Relaxed point defects in CoSbGa2Ni12 (I4/mmm)

Each is one defect in a periodic cell, named by the atoms that it adds and removes. Nearby atoms may have rearranged, and its site needn't be the most stable one. Unless it was free, the lattice is the bulk crystal's, which may come from another functional.

One interstitial H atom (Co4Ga8HNi48Sb4, net moment 24.4 μB), relaxed in r2SCAN with the lattice free:
65
Lattice="7.1332 7.1332 0.0019 7.1317 -7.1317 0 -0.0001 7.1315 -7.153" pbc="T T T"
Ni 5.359 5.398 -7.142
Ni 7.106 1.807 -5.432
Ni 7.11 5.353 -5.425
Ni 1.768 7.146 -5.432
Ni 5.313 7.149 -5.425
Ni 8.903 7.148 -5.425
Ni 12.444 7.149 -5.428
Ni 7.109 8.943 -5.425
Ni 7.109 12.483 -5.428
Ni 3.54 1.787 -5.333
Ni 10.671 1.784 -5.338
Ni 1.747 3.58 -5.333
Ni 5.336 3.578 -5.335
Ni 8.877 3.579 -5.338
Ni 12.466 3.578 -5.338
Ni 3.539 5.375 -5.335
Ni 10.67 5.374 -5.338
Sb 7.114 0.021 -3.601
Ga 10.672 0.015 -3.594
Ni 1.799 1.838 -3.594
Ni 5.284 1.839 -3.596
Ni 8.928 1.836 -3.595
Ni 12.415 1.834 -3.596
Co 3.541 3.581 -3.594
Ga 7.108 3.579 -3.594
Co 10.661 3.568 -3.608
Ga 14.241 3.576 -3.594
Ni 1.799 5.323 -3.596
Ni 5.283 5.323 -3.594
Ni 8.926 5.322 -3.596
Ni 12.421 5.328 -3.621
Sb 7.108 7.147 -3.595
Ga 10.668 7.148 -3.594
Ni 3.537 1.79 -1.852
Ni 10.671 1.786 -1.852
Ni 1.751 3.577 -1.852
Ni 5.334 3.581 -1.853
Ni 8.878 3.578 -1.852
Ni 3.542 5.373 -1.853
Ni 7.109 -5.328 -1.76
H 5.323 -1.769 -1.806
Ni 7.135 -1.779 -1.764
Ni 1.764 0.017 -1.76
Ni 5.314 0.043 -1.764
Ni 8.902 0.017 -1.758
Ni 12.446 0.014 -1.757
Ni 7.109 1.809 -1.758
Ni 12.466 3.552 -1.846
Ni 7.107 5.354 -1.757
Ni 10.645 5.374 -1.846
Ni 8.848 -5.376 -0.018
Ga 7.112 -3.553 -0.016
Sb 10.672 -3.552 -0.015
Ni 8.854 -1.727 -0.014
Ni 12.497 -1.727 -0.016
Ga 3.539 0.02 -0.016
Co 7.119 0.027 -0.002
Ga 10.672 0.016 -0.016
Co 14.239 0.015 -0.016
Ni 5.365 1.761 -0.014
Ni 8.852 1.759 -0.015
Ni 12.496 1.757 -0.014
Ga 7.108 3.58 -0.016
Sb 10.666 3.574 -0.01
Ni 8.849 5.403 -0.014
